Relaxed structures from a DFT study of the aqueous cleavage of the Si-O bond of Si(OSiH3)(CH3)2-OSiH3 (a cluster model of a low-k organosilicate) by HF2⁻; 3 further explicit waters

They can include metastable forms and fragments. Learned potentials proposed many of the starting structures.

The reactants' complex (2 C, 2 F, 19 H, 5 O and 3 Si atoms, charge -1, singlet), relaxed in B3LYP-D4 in a continuum of water:
31
pbc="F F F"
C 2.058 0.493 2.347
Si 1.058 0.111 0.837
C 1.833 -1.102 -0.314
O -0.431 -0.474 1.283
Si -1.719 0.048 2.185
O 0.762 1.524 0.008
Si 0.939 3.157 0.211
F 0.052 -1.026 -3.701
F -0.272 -3.03 -2.657
O -0.979 0.962 -2.238
O -3.147 -0.495 -1.231
O -1.526 -2.635 -0.32
H 2.247 -0.426 2.926
H 3.032 0.926 2.066
H 1.538 1.209 3.004
H 2.826 -0.742 -0.629
H 1.961 -2.078 0.181
H 1.216 -1.247 -1.213
H -2.75 -1.011 2.151
H -1.285 0.285 3.583
H -2.256 1.309 1.622
H 0.267 3.589 1.46
H 0.315 3.817 -0.956
H 2.378 3.505 0.282
H -0.99 -2.014 0.206
H -0.106 -2.032 -3.183
H -0.551 0.253 -2.773
H -2.684 -1.299 -0.91
H -0.359 1.145 -1.507
H -1.015 -2.79 -1.149
H -2.414 0.069 -1.57

The products' complex (2 C, 2 F, 19 H, 5 O and 3 Si atoms, charge -1, singlet), relaxed in B3LYP-D4 in a continuum of water:
31
pbc="F F F"
C -0.706 1.562 -1.431
Si -1.819 0.351 -0.608
C -1.759 -1.381 -1.238
O -1.6 0.406 1.029
Si -2.297 -0.134 2.434
O 1.614 -0.859 0.262
Si 1.262 -1.851 1.524
F -3.356 0.873 -0.834
F 2.67 1.359 0.594
O 0.536 2.341 1.784
O 1.727 -1.013 -2.455
O 3.116 1.477 -2.027
H 0.347 1.31 -1.243
H -0.892 2.583 -1.061
H -0.874 1.548 -2.52
H -0.751 -1.803 -1.114
H -2.013 -1.404 -2.31
H -2.474 -2.023 -0.697
H -2.236 -1.612 2.494
H -1.545 0.457 3.561
H -3.713 0.303 2.483
H 0.71 -1.086 2.672
H 0.259 -2.837 1.059
H 2.467 -2.582 1.999
H 2.064 0.048 0.426
H 1.35 2.001 1.329
H -0.165 1.723 1.517
H 0.834 -0.863 -2.8
H 1.614 -1.046 -1.474
H 2.974 1.495 -1.048
H 2.658 0.657 -2.305

An intermediate (2 C, 2 F, 19 H, 5 O and 3 Si atoms, charge -1, singlet), relaxed in B3LYP-D4 in a continuum of water:
31
pbc="F F F"
C 0.539 1.456 -0.493
Si -0.158 0.085 0.576
C -0.133 -1.721 0.081
O -0.926 0.516 2.013
Si -0.481 0.737 3.574
O -1.869 0.311 -0.226
Si -3.209 0.847 0.577
F 1.384 -0.088 1.514
F -1.971 -0.093 -2.549
O 0.288 -1.259 -3.637
O 2.729 -0.415 -2.562
O 3.499 -0.808 0.053
H 1.626 1.58 -0.391
H 0.054 2.406 -0.213
H 0.304 1.278 -1.554
H 0.874 -2.16 0.117
H -0.55 -1.874 -0.924
H -0.772 -2.282 0.786
H -1.7 1.147 4.315
H 0.042 -0.51 4.187
H 0.536 1.809 3.717
H -3.669 -0.086 1.633
H -3.04 2.204 1.151
H -4.287 0.927 -0.447
H 1.093 -0.936 -3.175
H -1.932 0.093 -1.485
H -0.467 -0.819 -3.198
H 2.808 0.542 -2.687
H 2.98 -0.565 -1.617
H 3.669 -1.746 0.226
H 2.739 -0.574 0.637
